Relaxed surfaces of Y6Mn3Ni7Ga2 (C2/m)

Miller indices refer to the conventional cell with roughly a = 8.9 Å, b = 5.3 Å, c = 12.8 Å, beta = 91.6°. A slab's termination, or an adsorbate's site, needn't be the most stable one. Unless it was free, the lattice is the bulk crystal's, which may come from another functional.

A (001) slab (4 Ga, 6 Mn, 14 Ni and 12 Y atoms), relaxed in r2SCAN with the first 14 atoms held:
36
Lattice="5.153 0 0 0.2229 9.1114 0 0 0 27.5164" pbc="T T F"
Ni 0.087 3.017 12.004
Ni 2.775 7.573 12.004
Y 2.638 1.511 12.611
Y 0.173 6.067 12.611
Ni 0.143 1.452 14.149
Ni 1.49 3.738 14.145
Ni 2.831 6.008 14.149
Ni 4.178 8.294 14.145
Ga 4.073 3.731 14.156
Ga 1.608 8.287 14.156
Y 2.802 1.409 15.762
Y 0.337 5.965 15.762
Ni 2.899 4.436 16.242
Ni 0.434 8.991 16.242
Y 2.785 4.542 7.939
Y 0.32 9.098 7.939
Ni 2.621 1.483 7.98
Ni 0.156 6.038 7.98
Mn 1.27 2.301 9.767
Mn 3.915 2.259 9.838
Mn 0.196 4.523 9.826
Mn 1.45 6.814 9.838
Mn 3.958 6.856 9.767
Mn 2.884 9.079 9.826
Y 2.748 4.547 11.491
Y 0.283 9.103 11.491
Y 0.323 2.897 16.727
Y 3.011 7.453 16.727
Ni 1.577 0.614 18.305
Ni 2.912 2.887 18.303
Ni 4.264 5.169 18.305
Ni 0.447 7.442 18.303
Ga 4.206 0.575 18.366
Ga 1.741 5.131 18.366
Y 0.15 3.001 19.839
Y 2.838 7.556 19.839

A (001) slab (8 Ga, 12 Mn, 28 Ni and 24 Y atoms), relaxed in r2SCAN with the first 28 atoms held:
72
Lattice="10.3597 0 0 4.9045 9.0641 0 0 0 28.1304" pbc="T T F"
Ni 5.064 3.02 12.004
Ni 10.244 3.02 12.004
Ni 7.517 7.552 12.004
Ni 12.697 7.552 12.004
Y 2.525 1.493 12.611
Y 7.705 1.493 12.611
Y 4.978 6.025 12.611
Y 10.158 6.025 12.611
Ni 5.031 1.443 14.145
Ni 10.211 1.443 14.145
Ni 3.661 3.715 14.149
Ni 8.841 3.715 14.149
Ni 7.483 5.975 14.145
Ni 12.663 5.975 14.145
Ni 6.114 8.247 14.149
Ni 11.293 8.247 14.149
Ga 6.248 3.707 14.156
Ga 11.428 3.707 14.156
Ga 8.7 8.239 14.156
Ga 13.88 8.239 14.156
Y 2.359 1.397 15.762
Y 7.538 1.397 15.762
Y 4.811 5.929 15.762
Y 9.991 5.929 15.762
Ni 7.426 4.404 16.242
Ni 12.606 4.404 16.242
Ni 9.878 8.936 16.242
Ni 15.058 8.936 16.242
Y 7.558 4.725 7.965
Y 12.738 4.725 7.965
Ni 4.95 6.047 7.987
Ni 10.13 6.047 7.987
Y 4.799 8.785 8.063
Y 9.979 8.785 8.063
Mn 2.57 0.046 9.836
Mn 7.75 0.046 9.836
Mn 6.319 2.148 9.786
Mn 11.499 2.148 9.786
Mn 3.86 2.286 9.764
Mn 9.04 2.286 9.764
Mn 5.027 4.533 9.822
Mn 10.207 4.533 9.822
Mn 6.332 6.855 9.821
Mn 11.512 6.855 9.821
Mn 8.786 6.745 9.899
Mn 13.966 6.745 9.899
Y 2.421 4.456 11.478
Y 7.601 4.456 11.478
Y 10.045 9.025 11.495
Y 15.225 9.025 11.495
Y 4.869 2.907 16.814
Y 10.049 2.907 16.814
Y 7.3 7.358 16.81
Y 12.48 7.358 16.81
Ni 3.628 0.655 18.223
Ni 8.808 0.655 18.223
Ni 5.998 5.09 18.25
Ni 11.178 5.09 18.25
Ni 4.664 7.316 18.241
Ni 9.844 7.316 18.241
Ni 2.254 2.938 18.291
Ni 7.434 2.938 18.291
Ga 0.889 0.447 18.373
Ga 6.069 0.447 18.373
Ga 3.422 5.126 18.44
Ga 8.601 5.126 18.44
Y 7.803 7.925 20.023
Y 12.983 7.925 20.023
Ni 2.263 1.443 20.087
Ni 7.443 1.443 20.087
Y 4.777 2.615 20.07
Y 9.957 2.615 20.07

A (110) slab (8 Ga, 12 Mn, 28 Ni and 24 Y atoms, net moment 0.4 μB), relaxed in r2SCAN with the first 40 atoms held:
72
Lattice="5.153 0 0 -0.437 12.8327 0 0 0 33.5517" pbc="T T F"
Y 0.066 2.845 12.168
Ni 2.544 4.388 12.205
Y -0.111 5.998 12.212
Ni -0.35 10.709 12.237
Ni 1.053 8.583 12.998
Ga 3.636 8.572 12.992
Mn 0.175 0.087 13.724
Y 2.736 1.818 13.703
Ni 2.462 6.5 13.736
Y 2.299 11.198 13.77
Ga 1.284 4.415 14.489
Ni 3.872 4.435 14.458
Ni 0.105 2.289 15.223
Y -0.1 7.009 15.256
Ni 2.394 8.623 15.268
Y -0.264 10.161 15.297
Mn 1.4 0.129 15.979
Mn 3.981 0.135 16.048
Y 2.754 2.931 16.723
Ni 0.079 4.475 16.76
Y 2.577 6.084 16.766
Ni 2.338 10.796 16.792
Ga 1.171 8.658 17.547
Ni 3.741 8.67 17.553
Mn 2.863 0.174 18.279
Y 0.271 1.905 18.258
Ni -0.003 6.587 18.291
Y -0.166 11.285 18.325
Ni 1.407 4.522 19.013
Ga 3.972 4.502 19.044
Ni 2.793 2.376 19.778
Y 2.588 7.096 19.811
Ni -0.071 8.709 19.823
Y 2.424 10.247 19.852
Mn 4.088 0.216 20.533
Mn 1.516 0.222 20.603
Y 0.289 3.018 21.277
Ni 2.767 4.562 21.315
Y 0.112 6.171 21.321
Ni -0.127 10.883 21.347
Y 2.385 5.69 7.673
Ni -0.135 4.596 8.006
Ga 0.895 8.335 8.566
Ni 3.412 8.376 8.762
Y 0.262 2.059 8.861
Y -0.306 11.104 8.893
Mn 2.772 0.169 9.138
Ni 4.86 6.433 9.379
Ga 3.627 4.241 10.007
Ni 1.16 4.429 10.038
Ni 2.542 2.184 10.665
Y 2.243 10.11 10.718
Y 2.367 6.92 10.758
Ni -0.262 8.645 10.766
Mn 3.952 0.047 11.334
Mn 1.298 0.039 11.356
Ni 1.248 8.719 22.116
Ga 3.934 8.756 22.111
Y 2.952 1.997 22.823
Ni 2.659 6.697 22.82
Mn 0.387 0.233 22.865
Y 2.511 11.352 22.867
Ni 4.105 4.603 23.479
Ga 1.562 4.628 23.577
Ni 0.364 2.471 24.237
Ni 2.543 8.862 24.183
Y 4.874 6.973 24.495
Y -0.052 10.318 24.656
Mn 4.192 0.37 25.229
Mn 1.624 0.453 25.189
Ni 2.485 11.038 25.424
Y 3.366 3.317 25.717

A (112) slab (8 Ga, 12 Mn, 28 Ni and 24 Y atoms, net moment 0.4 μB), relaxed in r2SCAN with the first 30 atoms held:
72
Lattice="5.153 0 0 -0.2141 15.8792 0 0 0 29.9724" pbc="T T F"
Y 2.736 4.085 12.126
Y 2.577 9.336 12.187
Y 2.424 14.517 12.327
Mn 0.175 2.679 13.136
Ni 0.105 5.342 13.101
Ni 0.079 8.014 13.105
Ni -0.003 10.622 13.148
Ni 0.087 0.015 13.186
Ni -0.071 13.24 13.185
Y 2.754 6.729 13.96
Y 2.588 11.912 14.101
Y 2.736 1.295 14.162
Ni 1.407 9.345 14.924
Mn 1.4 4.007 14.959
Mn 3.981 4.051 15.012
Ga 3.972 9.347 14.96
Ni 1.276 14.59 15.03
Ga 3.858 14.576 15.031
Y 0.271 6.769 15.807
Y 0.112 12.021 15.868
Y 0.173 1.322 16.008
Mn 2.863 5.363 16.817
Ni 2.793 8.026 16.782
Ni 2.767 10.699 16.786
Ni 2.685 13.307 16.829
Ni 2.831 0.045 16.866
Ni 2.775 2.699 16.867
Y 0.289 9.413 17.641
Y 0.271 3.979 17.843
Y 0.122 14.596 17.782
Mn 2.816 14.344 7.736
Ga 3.496 9.308 7.941
Ni 0.956 9.275 8.076
Y 0.201 1.307 8.313
Y 0.132 11.849 8.32
Y 0.042 6.765 8.372
Mn 2.706 0.11 9.475
Ni 2.552 2.678 9.559
Ni 2.578 5.358 9.631
Ni 2.475 7.877 9.554
Ni 2.464 10.67 9.614
Ni 2.475 13.111 9.703
Y 0.039 4.063 10.227
Y -0.127 14.444 10.291
Y -0.108 9.307 10.468
Ni 3.887 6.685 11.237
Mn 3.918 1.297 11.252
Mn 1.258 1.352 11.251
Ga 1.204 6.668 11.315
Ga 1.115 11.912 11.389
Ni 3.777 11.913 11.373
Ga 1.604 12.022 18.581
Ni 4.092 12.009 18.609
Ga 1.688 1.377 18.671
Ni 4.164 1.378 18.718
Mn 4.029 6.704 18.709
Mn 1.532 6.758 18.717
Y 2.807 14.638 19.5
Y 2.852 3.985 19.734
Y 2.937 9.488 19.674
Ni 0.301 2.709 20.341
Ni 0.301 10.825 20.272
Ni 0.422 0.185 20.421
Ni 0.167 5.366 20.407
Ni 0.246 13.265 20.363
Mn 0.362 7.934 20.501
Y 2.867 1.287 21.598
Y 2.619 12.088 21.64
Y 3.032 6.737 21.658
Ni 1.744 14.654 21.89
Ga 4.354 14.635 22.031
Mn 0.033 9.587 22.24

A (11-2) slab (8 Ga, 12 Mn, 28 Ni and 24 Y atoms, net moment 0.8 μB), relaxed in r2SCAN with the first 30 atoms held:
72
Lattice="5.153 0 0 -0.6599 15.5962 0 0 0 30.025" pbc="T T F"
Ni 4.803 6.906 12.034
Ni -0.581 14.8 12.063
Y 5.053 2.14 12.323
Mn 3.428 9.139 12.639
Mn 0.856 9.104 12.699
Y 2.577 0.507 13.009
Ni 2.394 3.442 13.275
Ni 2.133 11.333 13.287
Y 2.299 6.407 13.564
Ni 0.747 13.522 13.919
Ga 3.312 13.489 13.933
Y 4.889 4.673 14.198
Ni 5.15 0.024 14.54
Mn -0.262 7.832 14.532
Y -0.371 10.979 14.879
Ga 1.171 2.14 15.146
Ni 3.741 2.146 15.158
Y 2.299 9.25 15.526
Ni 2.338 4.316 15.782
Ni 2.107 12.21 15.811
Y 1.928 15.146 16.071
Mn 0.963 6.549 16.386
Mn 3.544 6.514 16.446
Y -0.548 13.513 16.757
Ni 5.082 0.852 17.023
Ni -0.332 8.743 17.035
Y 4.987 3.817 17.312
Ga 0.847 10.898 17.681
Ni 3.435 10.932 17.667
Y 2.424 2.083 17.945
Ga 0.803 7.245 7.822
Y 2.371 14.939 8.037
Ni 3.355 7.291 8.064
Y 2.406 4.737 8.462
Ni 2.056 9.392 8.573
Ni 2.473 1.909 8.695
Mn 3.323 11.844 8.825
Mn 0.757 11.932 8.781
Y 4.994 2.692 9
Ni 4.886 5.865 9.524
Ni 4.541 13.909 9.616
Y 4.729 9.132 9.67
Ga 1.213 0.368 10.214
Ni 3.831 0.48 10.324
Y 2.183 7.228 10.505
Mn 2.191 10.468 10.747
Ni 2.412 2.58 10.935
Y 2.09 13.559 11.089
Ni 1.036 4.66 11.348
Ga 3.65 4.675 11.341
Y -0.387 11.845 11.763
Ni 1.926 13.054 18.207
Mn 2.407 5.223 18.302
Ni 0.554 15.14 18.921
Ga 3.19 15.113 18.905
Y 2.439 8.675 19.002
Y -0.161 6.654 19.259
Ni -0.144 9.595 19.378
Ni 4.998 1.631 19.624
Y 4.167 12.205 19.789
Mn 1.039 3.857 20.247
Mn 3.617 3.928 20.251
Ni 1.785 13.826 20.611
Ni 2.289 6.055 20.663
Y 2.495 1.111 21.091
Ni 0.675 8.23 21.3
Ni 4.052 9.867 21.42
Y 1.556 10.941 21.728
Y 4.461 14.686 21.689
Mn -0.058 2.419 22.033
Ga 2.984 7.86 22.038
Y 0.211 5.821 22.425
